Relaxed structures from a DFT study of an O vacancy near the interface of SiO2 on the polar faces of GaN

They can include metastable forms and reference structures, such as a clean host or a free molecule. Learned potentials proposed many of the starting structures, and made any amorphous part.

A periodic cell (Ga79H6N75O72Si33, charge +2), relaxed in r2SCAN:
265
Lattice="11.4786 0 0 -0.4415 11.4701 0 0.483 -0.349 25.1699" pbc="T T T"
N 8.432 7.229 0.473
N 2.248 8.874 0.455
N 4.552 11.117 0.593
N 9.333 4.2 0.696
N 6.205 4.895 0.739
N 3.179 5.753 0.708
N 0.078 6.498 0.715
N 5.375 8.02 0.681
N 10.663 9.582 0.825
N 7.683 10.349 0.794
N 1.831 0.466 0.857
N 10.263 1.203 0.905
N 7.148 1.935 0.888
N 0.96 3.485 0.852
N 4.057 2.741 0.964
Ga 10.21 7.753 1.248
Ga 4.032 9.356 1.218
Ga 3.671 0.895 1.333
Ga 7.969 5.458 1.25
Ga 1.836 7.075 1.273
Ga 7.161 8.554 1.312
Ga 6.72 0.117 1.363
Ga 8.924 2.449 1.432
Ga 2.712 4.016 1.437
Ga 11.072 4.756 1.363
Ga 4.952 6.214 1.37
Ga 0.971 10.107 1.35
Ga 0.512 1.721 1.506
Ga 5.831 3.199 1.521
Ga 9.4 10.901 1.485
N 10.193 7.794 3.243
N 4.03 9.331 3.219
N 6.694 0.134 3.329
N 3.621 0.907 3.322
N 11.086 4.745 3.322
N 7.999 5.519 3.25
N 4.923 6.272 3.314
N 1.837 7.062 3.256
N 7.133 8.552 3.27
N 0.96 10.085 3.304
N 0.523 1.698 3.426
N 8.89 2.458 3.385
N 5.808 3.208 3.436
N 2.704 3.998 3.374
N 9.355 10.862 3.412
Ga 0.057 6.542 3.907
Ga 8.449 7.28 3.933
Ga 5.353 8.065 3.914
Ga 2.29 8.826 3.937
Ga 4.484 11.096 3.948
Ga 1.856 0.4 3.961
Ga 10.224 1.191 4.015
Ga 7.129 1.914 3.998
Ga 4.022 2.696 3.992
Ga 0.936 3.497 3.999
Ga 9.313 4.261 3.956
Ga 6.255 5.015 3.972
Ga 3.153 5.79 3.955
Ga 10.675 9.556 3.951
Ga 7.571 10.332 3.96
N 1.829 0.403 5.919
N 7.101 1.931 5.942
N 4.005 2.71 5.949
N 0.921 3.486 5.939
N 9.301 4.266 5.915
N 6.23 5.021 5.929
N 3.148 5.786 5.911
N 0.049 6.542 5.892
N 8.438 7.3 5.91
N 5.351 8.066 5.897
N 2.279 8.832 5.908
N 10.672 9.574 5.917
N 7.558 10.343 5.921
N 4.472 11.103 5.923
N 10.211 1.187 5.967
Ga 8.863 2.476 6.528
Ga 5.784 3.231 6.543
Ga 11.072 4.756 6.541
Ga 1.818 7.049 6.53
Ga 9.333 10.847 6.525
Ga 6.678 0.147 6.56
Ga 3.585 0.912 6.551
Ga 0.521 1.69 6.552
Ga 2.68 4.01 6.551
Ga 7.981 5.527 6.575
Ga 4.907 6.289 6.568
Ga 10.202 7.805 6.55
Ga 7.11 8.569 6.553
Ga 4.038 9.327 6.57
Ga 0.953 10.102 6.553
N 6.676 0.156 8.53
N 3.574 0.921 8.517
N 0.524 1.68 8.517
N 8.834 2.486 8.467
N 5.763 3.241 8.501
N 2.642 4.024 8.498
N 11.055 4.739 8.504
N 7.952 5.533 8.549
N 4.897 6.288 8.549
N 1.808 7.05 8.483
N 10.186 7.822 8.546
N 7.102 8.585 8.53
N 0.954 10.117 8.537
N 9.336 10.85 8.485
N 4.034 9.327 8.565
Ga 10.181 1.211 8.997
Ga 7.081 1.964 9.124
Ga 3.972 2.748 9.066
Ga 9.283 4.247 9.139
Ga 0.058 6.514 9.089
Ga 10.677 9.62 9.13
Ga 4.463 11.142 9.134
Ga 1.835 0.419 9.206
Ga 0.9 3.471 9.167
Ga 6.189 4.994 9.21
Ga 3.118 5.782 9.181
Ga 8.396 7.307 9.16
Ga 5.371 8.045 9.199
Ga 2.242 8.806 9.151
Ga 7.581 10.366 9.156
N 10.138 1.239 10.887
N 3.906 2.785 10.966
N 0.031 6.519 11.034
N 7.037 1.967 11.089
N 9.241 4.244 11.09
N 3.097 5.785 11.116
N 2.259 8.794 11.114
N 7.645 10.396 11.117
N 4.447 11.15 11.145
N 0.826 3.435 11.166
N 6.156 4.965 11.226
N 8.395 7.322 11.18
N 5.396 8.064 11.244
N 10.728 9.61 11.194
N 1.856 0.428 11.28
Ga 10.205 7.805 11.408
Ga 4.021 9.333 11.488
Ga 9.435 10.97 11.634
Ga 6.702 0.178 11.714
Ga 3.662 1.066 11.736
Ga 0.367 1.604 11.657
Ga 8.821 2.45 11.655
Ga 5.639 3.138 11.71
Ga 11.005 4.76 11.697
Ga 2.613 4.01 11.798
Ga 7.929 5.498 11.767
Ga 4.832 6.253 11.873
Ga 1.774 7.01 11.85
Ga 7.164 8.667 11.909
Ga 1.039 10.079 11.925
O 10.91 0.372 13.168
O 4.788 2.04 13.237
H 2.54 3.945 13.33
H 1.531 6.942 13.359
O 6.671 -0.012 13.493
O 8.933 2.119 13.462
O 10.799 5.101 13.497
O 8.105 5.552 13.608
O 4.823 6.085 13.691
O 7.375 9.044 13.697
O 1.487 9.832 13.687
Si 9.806 1 14.22
Si 9.518 5.497 14.326
Si 7.073 10.464 14.425
O 3.409 8.107 14.534
Si 4.957 2.39 14.829
O 6.396 3.242 14.848
O 8.513 11.209 14.801
Si 2.479 9.4 14.863
Si 4.046 6.67 14.961
O 9.819 6.905 15.147
O 3.527 10.598 15.133
O 3.59 3.167 15.309
O 10.582 1.777 15.431
O 2.807 5.675 15.403
O 9.289 4.211 15.456
O 0.762 3.814 15.615
O 6.161 10.354 15.773
O 5.215 1.2 15.884
Si 7.511 3.8 15.864
Si 2.405 4.171 15.854
Si 10.784 3.24 16.044
Si 4.737 11.06 16.107
O 1.674 9.077 16.242
O 5.053 6.905 16.253
O 6.913 5.135 16.494
Si 9.549 7.633 16.53
O 8.343 8.721 16.755
O 10.645 9.025 16.863
O 7.902 2.756 17.022
O 2.441 4.079 17.446
Si 5.843 6.03 17.372
Si 0.783 9.109 17.547
O 10.404 3.244 17.616
O 4.382 10.658 17.632
O 9.503 6.561 17.71
Si 9.211 9.763 17.66
O 9.11 -0.225 17.855
O 4.678 5.301 18.227
Si 8.902 3.103 18.281
O 0.869 7.767 18.411
O 0.935 10.471 18.401
O 6.923 6.649 18.455
Si 3.238 4.686 18.7
Si 8.418 6.126 18.884
O 8.49 4.504 18.963
O 6.822 -0.081 19.143
O 9.683 9.267 19.101
Si 4.8 11.051 19.154
Si 8.352 0.314 19.266
O 8.724 1.887 19.317
O 2.205 5.703 19.418
O 4.514 0.97 19.482
O 3.569 3.455 19.645
O 1.974 1.325 19.791
Si 1.395 7.04 19.794
Si 1.473 -0.209 19.867
O 4.401 9.81 20.132
Si 3.448 1.956 20.177
O 8.915 6.754 20.275
O 2.488 8.01 20.433
Si 9.823 10.096 20.52
O 11.02 11.167 20.466
O 8.487 11.003 20.566
O 11.549 6.774 20.728
O 2.028 10.522 20.876
Si 3.134 9.353 21.054
Si 10.086 7.246 21.301
O 10.081 8.863 21.498
O 3.83 2.12 21.726
O 5.336 0.028 22.317
O 3.312 9.032 22.628
Si 4.784 1.443 22.833
O 9.681 6.673 22.774
O 5.804 8.954 23.393
O 4.902 4.476 23.487
O 11.051 4.577 23.549
O 2.316 5.048 23.534
O 1.133 7.637 23.478
O 5.994 2.227 23.577
O 9.744 2.237 23.599
O 8.331 4.407 23.612
O 6.988 6.584 23.632
O 1.1 1.221 23.732
O 8.423 8.653 23.693
O 7.76 -0.244 23.774
O 4.277 6.913 23.785
Si 2.242 8.728 23.836
Ga 5.575 10.683 23.781
O 9.887 10.697 23.763
Ga 0.755 5.887 23.936
Si 8.546 7.065 23.885
O 1.526 10.202 23.857
O 3.683 0.956 23.982
Si 9.761 3.772 24.042
Ga 6.575 3.996 23.965
Ga 10.831 0.922 24.106
Si 3.76 5.39 24.078
Si 5.736 7.555 24.078
Si 8.431 10.176 24.192
Si 2.254 0.269 24.269
H 7.604 1.558 25.031
H 1.451 3.077 24.998
H 11.105 9.36 24.978
H 4.624 2.427 25.119

A periodic cell (Ga79H6N75O72Si33, charge +1, net moment 1 μB), relaxed in r2SCAN:
265
Lattice="11.4786 0 0 -0.4415 11.4701 0 0.483 -0.349 25.1699" pbc="T T T"
N 8.436 7.192 0.465
N 2.26 8.835 0.463
N 4.564 11.102 0.586
N 9.353 4.176 0.689
N 3.191 5.725 0.717
N 0.092 6.469 0.721
N 5.378 8.007 0.678
N 0.98 3.464 0.844
N 6.22 4.88 0.75
N 10.677 9.56 0.817
N 7.694 10.338 0.8
N 1.854 0.456 0.856
N 10.283 1.182 0.893
N 7.167 1.919 0.885
N 4.078 2.721 0.967
Ga 10.224 7.731 1.24
Ga 4.043 9.344 1.223
Ga 3.69 0.88 1.342
Ga 7.989 5.432 1.258
Ga 1.85 7.047 1.285
Ga 7.174 8.538 1.303
Ga 0.987 10.09 1.342
Ga 6.733 0.103 1.365
Ga 8.945 2.427 1.429
Ga 2.73 3.991 1.445
Ga 11.091 4.731 1.366
Ga 4.965 6.199 1.376
Ga 0.53 1.703 1.501
Ga 5.851 3.179 1.526
Ga 9.418 10.882 1.48
N 8.031 5.504 3.245
N 10.221 7.78 3.226
N 4.058 9.322 3.213
N 6.721 0.123 3.324
N 3.651 0.896 3.32
N 11.117 4.728 3.314
N 4.952 6.261 3.313
N 1.865 7.047 3.252
N 7.16 8.54 3.253
N 0.989 10.073 3.29
N 0.552 1.686 3.416
N 8.921 2.444 3.377
N 5.839 3.197 3.435
N 2.735 3.982 3.373
N 9.384 10.849 3.399
Ga 0.084 6.529 3.902
Ga 8.48 7.272 3.924
Ga 5.386 8.058 3.909
Ga 2.317 8.814 3.931
Ga 10.704 9.543 3.942
Ga 4.514 11.086 3.95
Ga 1.885 0.386 3.958
Ga 10.256 1.174 4.01
Ga 7.161 1.903 3.998
Ga 4.055 2.684 3.997
Ga 0.967 3.483 4.001
Ga 9.348 4.248 3.954
Ga 6.288 5.004 3.973
Ga 3.18 5.776 3.956
Ga 7.603 10.319 3.954
N 1.874 0.397 5.906
N 7.146 1.928 5.937
N 4.054 2.704 5.947
N 0.969 3.481 5.931
N 9.352 4.264 5.902
N 6.277 5.019 5.923
N 3.187 5.776 5.902
N 0.089 6.537 5.869
N 8.482 7.303 5.883
N 5.399 8.069 5.879
N 2.32 8.825 5.888
N 10.713 9.568 5.892
N 7.603 10.337 5.905
N 4.515 11.101 5.914
N 10.257 1.176 5.951
Ga 0.566 1.685 6.544
Ga 8.917 2.472 6.511
Ga 5.831 3.231 6.544
Ga 11.125 4.758 6.543
Ga 4.947 6.296 6.546
Ga 1.852 7.044 6.523
Ga 10.246 7.802 6.548
Ga 0.989 10.092 6.544
Ga 9.379 10.835 6.528
Ga 6.726 0.137 6.55
Ga 3.627 0.907 6.552
Ga 2.728 3.999 6.554
Ga 8.039 5.537 6.562
Ga 7.161 8.565 6.557
Ga 4.079 9.322 6.559
N 8.904 2.488 8.438
N 6.735 0.156 8.511
N 3.626 0.923 8.51
N 0.581 1.683 8.493
N 5.828 3.256 8.512
N 2.712 4.008 8.499
N 11.127 4.748 8.491
N 8.035 5.561 8.517
N 4.943 6.311 8.508
N 1.852 7.046 8.46
N 10.241 7.824 8.503
N 7.167 8.59 8.523
N 4.088 9.331 8.534
N 1 10.106 8.501
N 9.393 10.841 8.476
Ga 10.245 1.202 8.982
Ga 7.166 1.956 9.078
Ga 4.032 2.735 9.08
Ga 9.353 4.258 9.109
Ga 6.27 5.061 9.136
Ga 0.09 6.543 9.125
Ga 2.289 8.804 9.121
Ga 4.521 11.14 9.118
Ga 1.873 0.4 9.187
Ga 0.958 3.47 9.167
Ga 3.166 5.787 9.151
Ga 8.492 7.335 9.211
Ga 5.432 8.062 9.183
Ga 10.731 9.587 9.168
Ga 7.642 10.367 9.163
N 10.205 1.25 10.862
N 4.037 2.753 11.022
N 9.321 4.257 11.036
N 0.086 6.542 11.032
N 7.13 1.981 11.055
N 6.241 5.07 11.147
N 3.163 5.777 11.069
N 2.314 8.793 11.069
N 7.696 10.425 11.132
N 4.517 11.147 11.102
N 1.895 0.409 11.206
N 0.926 3.425 11.161
N 8.458 7.357 11.182
N 5.444 8.088 11.211
N 10.794 9.621 11.151
Ga 5.803 3.262 11.406
Ga 4.062 9.346 11.451
Ga 0.434 1.594 11.647
Ga 8.919 2.477 11.634
Ga 9.521 10.969 11.605
Ga 6.746 0.2 11.707
Ga 3.666 0.994 11.727
Ga 11.092 4.782 11.661
Ga 8.038 5.542 11.735
Ga 2.708 4.014 11.784
Ga 4.868 6.299 11.832
Ga 1.822 7.006 11.806
Ga 10.289 7.818 11.858
Ga 7.218 8.678 11.904
Ga 1.083 10.066 11.894
O 11.012 0.381 13.132
H 2.78 3.97 13.31
H 1.727 6.977 13.334
O 9.028 2.125 13.42
O 6.696 0.165 13.509
O 4.135 1.389 13.464
O 10.891 5.001 13.462
O 8.167 5.322 13.546
O 4.709 6.245 13.645
O 1.74 9.864 13.62
O 7.194 9.126 13.712
Si 9.902 1.012 14.181
Si 9.568 5.258 14.299
Si 7.078 10.587 14.401
Si 4.358 2.23 14.746
O 8.57 11.218 14.716
O 5.655 3.27 14.825
Si 3.918 6.563 14.99
O 9.68 6.792 15.049
O 3.327 8.078 14.957
Si 2.535 9.497 14.954
O 3.676 10.658 15.169
O 2.699 5.502 15.299
O 10.677 1.737 15.4
O 3.019 2.827 15.374
O 9.539 4.229 15.552
O 6.253 10.581 15.84
O 0.631 3.864 15.905
Si 2.217 4.117 15.97
O 5.184 1.404 16.124
Si 10.663 3.19 16.096
Si 4.789 11.117 16.214
Si 6.151 2.909 16.349
O 4.951 6.425 16.274
O 1.623 9.518 16.292
Si 9.159 7.374 16.383
O 8.67 8.859 16.523
O 7.611 2.543 16.887
O 10.763 10.266 17.051
O 5.578 4.048 17.325
O 2.585 4.107 17.518
O 10.165 2.942 17.63
Si 5.33 5.654 17.634
Si 0.72 9.68 17.59
Si 9.271 9.99 17.58
O 9.185 6.485 17.666
O 4.323 10.742 17.688
O 8.264 11.206 17.866
Si 8.639 2.937 18.153
O 6.678 6.316 18.275
O 0.542 8.21 18.304
O 1.288 10.763 18.656
O 8.276 4.349 18.834
O 4.183 5.751 18.758
Si 8.147 5.942 18.838
Si 2.824 4.869 18.899
O 9.445 9.243 18.998
Si 4.927 -0.259 19.238
O 1.59 5.864 19.184
Si 8.057 0.288 19.291
O 8.416 1.855 19.312
O 6.488 0.089 19.36
O 4.106 1.131 19.418
Si 0.995 7.303 19.604
O 3.035 3.679 19.946
Si 1.348 -0.106 20.131
O 4.051 9.944 20.143
O 8.579 6.622 20.224
O 1.707 1.461 20.282
Si 3.199 2.131 20.351
O 2.149 8.121 20.36
Si 9.572 10.05 20.42
O 10.827 11.058 20.411
O 11.187 6.955 20.537
O 8.266 10.981 20.544
Si 2.86 9.379 21.091
Si 9.744 7.24 21.207
O 1.79 10.587 21.226
O 9.633 8.837 21.446
O 3.961 2.244 21.754
O 5.342 0.038 22.319
O 3.237 8.905 22.585
O 9.523 6.622 22.691
Si 4.825 1.456 22.855
O 5.743 8.929 23.378
O 4.899 4.441 23.505
O 11.022 4.6 23.523
O 2.311 5.01 23.547
O 1.079 7.617 23.513
O 6.035 2.207 23.627
O 9.775 2.221 23.587
O 8.33 4.381 23.625
O 6.936 6.542 23.641
O 1.106 1.168 23.711
O 7.765 -0.281 23.762
O 4.251 6.882 23.799
O 8.366 8.608 23.752
Ga 5.579 10.665 23.771
O 9.89 10.651 23.766
Ga 0.754 5.861 23.947
Si 8.496 7.015 23.892
Si 2.231 8.67 23.858
O 1.565 10.162 23.911
O 3.683 0.965 23.961
Si 9.767 3.754 24.038
Ga 6.579 3.989 23.99
Ga 10.836 0.884 24.098
Si 3.755 5.354 24.094
Si 5.703 7.538 24.082
Si 8.433 10.143 24.2
Si 2.274 0.245 24.268
H 7.613 1.547 25.029
H 1.478 3.061 24.99
H 11.118 9.338 24.971
H 4.645 2.411 25.124

A periodic cell (Ga79H6N75O72Si33, charge +1, net moment 1 μB), relaxed in r2SCAN:
265
Lattice="11.4786 0 0 -0.4415 11.4701 0 0.483 -0.349 25.1699" pbc="T T T"
N 2.267 8.841 0.45
N 8.434 7.199 0.473
N 4.56 11.105 0.599
N 9.348 4.182 0.696
N 6.217 4.88 0.749
N 3.188 5.729 0.72
N 0.088 6.478 0.72
N 5.378 8.004 0.684
N 1.857 0.463 0.846
N 0.973 3.468 0.848
N 10.676 9.563 0.821
N 7.691 10.338 0.818
N 10.278 1.185 0.902
N 7.163 1.919 0.892
N 4.073 2.721 0.967
Ga 10.219 7.734 1.243
Ga 4.04 9.341 1.221
Ga 3.687 0.88 1.347
Ga 7.983 5.436 1.258
Ga 1.847 7.055 1.276
Ga 7.169 8.536 1.311
Ga 0.992 10.093 1.322
Ga 6.729 0.104 1.371
Ga 8.94 2.431 1.431
Ga 2.725 3.993 1.441
Ga 11.087 4.737 1.364
Ga 4.962 6.197 1.375
Ga 0.528 1.703 1.496
Ga 5.846 3.18 1.522
Ga 9.416 10.884 1.486
N 10.21 7.774 3.238
N 4.05 9.313 3.22
N 6.712 0.115 3.333
N 3.641 0.887 3.327
N 11.105 4.724 3.321
N 8.019 5.498 3.252
N 4.943 6.253 3.315
N 1.855 7.043 3.255
N 7.15 8.531 3.268
N 0.98 10.068 3.284
N 0.542 1.677 3.417
N 8.909 2.438 3.383
N 5.828 3.189 3.435
N 2.725 3.977 3.374
N 9.375 10.842 3.411
Ga 0.075 6.523 3.904
Ga 8.468 7.261 3.932
Ga 5.373 8.046 3.917
Ga 2.307 8.81 3.93
Ga 10.698 9.537 3.943
Ga 1.873 0.377 3.956
Ga 10.245 1.17 4.012
Ga 7.149 1.895 4
Ga 4.044 2.677 3.996
Ga 0.956 3.474 3.996
Ga 9.333 4.24 3.958
Ga 6.275 4.995 3.974
Ga 3.172 5.77 3.953
Ga 7.592 10.311 3.959
Ga 4.504 11.076 3.953
N 1.854 0.38 5.909
N 7.128 1.909 5.939
N 4.035 2.689 5.948
N 0.948 3.462 5.929
N 9.326 4.244 5.912
N 6.257 5 5.925
N 3.177 5.765 5.903
N 0.075 6.522 5.883
N 8.462 7.278 5.904
N 5.379 8.045 5.895
N 2.304 8.816 5.897
N 10.699 9.553 5.905
N 7.584 10.32 5.918
N 4.5 11.083 5.921
N 10.238 1.163 5.959
Ga 3.609 0.889 6.548
Ga 0.548 1.666 6.548
Ga 8.89 2.451 6.526
Ga 5.814 3.211 6.547
Ga 2.707 3.989 6.545
Ga 11.101 4.733 6.533
Ga 1.848 7.031 6.518
Ga 10.225 7.786 6.545
Ga 9.361 10.823 6.524
Ga 6.707 0.125 6.562
Ga 8.006 5.506 6.578
Ga 4.936 6.268 6.569
Ga 7.138 8.546 6.559
Ga 4.064 9.305 6.568
Ga 0.977 10.08 6.553
N 6.712 0.133 8.527
N 3.602 0.897 8.504
N 0.556 1.654 8.504
N 8.866 2.456 8.457
N 5.803 3.221 8.5
N 2.676 4.002 8.484
N 11.093 4.716 8.485
N 7.983 5.508 8.546
N 4.935 6.265 8.543
N 1.849 7.032 8.461
N 10.211 7.801 8.528
N 7.139 8.559 8.533
N 0.981 10.093 8.531
N 9.369 10.824 8.478
N 4.069 9.305 8.551
Ga 10.215 1.184 8.998
Ga 7.117 1.941 9.131
Ga 4.007 2.724 9.055
Ga 9.32 4.219 9.124
Ga 0.094 6.501 9.058
Ga 2.276 8.786 9.144
Ga 10.705 9.591 9.14
Ga 4.495 11.122 9.127
Ga 1.866 0.395 9.211
Ga 0.936 3.443 9.158
Ga 6.222 4.975 9.226
Ga 3.154 5.761 9.171
Ga 8.433 7.277 9.175
Ga 5.404 8.024 9.199
Ga 7.618 10.341 9.164
N 10.175 1.208 10.879
N 3.948 2.756 10.942
N 0.087 6.51 10.978
N 7.076 1.944 11.097
N 0.874 3.402 11.145
N 9.293 4.208 11.054
N 3.14 5.763 11.096
N 2.301 8.78 11.099
N 7.685 10.368 11.121
N 4.483 11.131 11.117
N 6.189 4.947 11.248
N 8.437 7.279 11.197
N 5.432 8.047 11.231
N 10.756 9.576 11.192
N 1.886 0.401 11.269
Ga 10.251 7.761 11.431
Ga 4.06 9.323 11.473
Ga 11.06 4.747 11.642
Ga 6.733 0.15 11.713
Ga 3.69 1.038 11.742
Ga 0.396 1.575 11.67
Ga 8.869 2.427 11.664
Ga 5.668 3.109 11.703
Ga 9.475 10.948 11.656
Ga 2.658 3.982 11.779
Ga 7.987 5.438 11.794
Ga 1.814 6.987 11.826
Ga 4.857 6.245 11.89
Ga 7.202 8.634 11.909
Ga 1.067 10.052 11.924
O 10.945 0.351 13.162
O 4.729 1.907 13.2
H 2.651 3.915 13.302
H 1.597 6.933 13.33
O 10.938 5.236 13.383
O 6.671 -0.091 13.48
O 8.994 2.1 13.454
O 8.233 5.27 13.593
O 4.795 6.256 13.71
O 7.401 8.986 13.704
O 1.475 9.789 13.679
Si 9.846 0.984 14.244
Si 9.658 5.323 14.314
Si 7.097 10.416 14.422
Si 4.813 2.283 14.795
O 6.019 3.388 14.839
O 3.169 8.003 14.805
O 8.524 11.181 14.76
Si 2.431 9.436 14.914
Si 3.937 6.598 15.022
O 9.681 6.864 15.033
O 3.636 10.521 14.962
O 3.38 2.85 15.298
O 2.81 5.452 15.315
O 10.62 1.695 15.469
O 9.821 4.285 15.527
O 5.288 1.134 15.812
O 0.865 3.611 15.805
O 6.184 10.276 15.774
Si 2.434 4.006 15.934
Si 4.753 11.006 16.036
Si 10.827 3.161 16.126
Si 6.831 3.972 16.12
O 1.653 9.489 16.324
O 4.905 6.739 16.356
Si 9.086 7.394 16.368
O 8.601 8.877 16.518
O 7.809 2.897 16.864
O 10.751 10.217 16.972
O 5.713 4.404 17.233
O 2.691 4.077 17.506
Si 9.258 10.014 17.537
O 4.263 10.712 17.546
Si 0.698 9.672 17.581
O 10.33 3.073 17.682
Si 5.35 5.923 17.689
O 9.196 6.538 17.669
O 8.724 -0.21 17.784
Si 8.771 3.091 18.176
O 0.53 8.215 18.314
O 6.699 6.531 18.404
O 1.223 10.793 18.626
O 4.17 5.853 18.781
O 8.379 4.471 18.942
Si 2.857 4.891 18.873
Si 8.175 6.059 18.893
O 9.455 9.31 18.977
Si 4.91 -0.228 19.068
O 1.58 5.852 19.141
O 6.473 0.136 19.205
Si 8.043 0.363 19.184
O 8.458 1.919 19.23
O 4.092 1.16 19.297
Si 1.03 7.307 19.589
O 3.066 3.714 19.94
Si 1.33 -0.074 20.11
O 4.041 10.024 20.064
O 1.741 1.479 20.273
Si 3.237 2.146 20.282
O 8.631 6.752 20.26
O 2.23 8.111 20.293
Si 9.551 10.136 20.39
O 10.798 11.159 20.406
O 8.226 11.049 20.46
O 11.25 7.022 20.587
Si 2.882 9.406 21.021
Si 9.803 7.34 21.234
O 1.751 10.558 21.18
O 9.661 8.941 21.444
O 4.028 2.228 21.677
O 5.343 0.026 22.334
O 3.247 8.922 22.528
O 9.575 6.693 22.714
Si 4.839 1.463 22.826
O 5.736 8.938 23.4
O 4.897 4.444 23.513
O 11.025 4.605 23.534
O 1.098 7.63 23.503
O 6.047 2.213 23.612
O 9.762 2.229 23.603
O 8.337 4.41 23.629
O 2.306 5.016 23.555
O 6.944 6.551 23.639
O 1.095 1.177 23.72
O 7.765 -0.266 23.79
O 4.251 6.888 23.798
O 8.348 8.622 23.763
Si 2.257 8.685 23.813
Ga 5.579 10.674 23.783
O 9.89 10.654 23.796
O 3.672 1.016 23.933
Ga 0.752 5.879 23.936
Si 8.504 7.03 23.892
O 1.597 10.179 23.895
Si 9.766 3.765 24.042
Ga 6.582 3.991 23.978
Ga 10.829 0.891 24.102
Si 3.753 5.36 24.093
Si 5.707 7.54 24.084
Si 8.429 10.151 24.217
Si 2.283 0.265 24.253
H 7.61 1.544 25.036
H 1.47 3.067 24.994
H 11.11 9.339 24.974
H 4.633 2.403 25.122
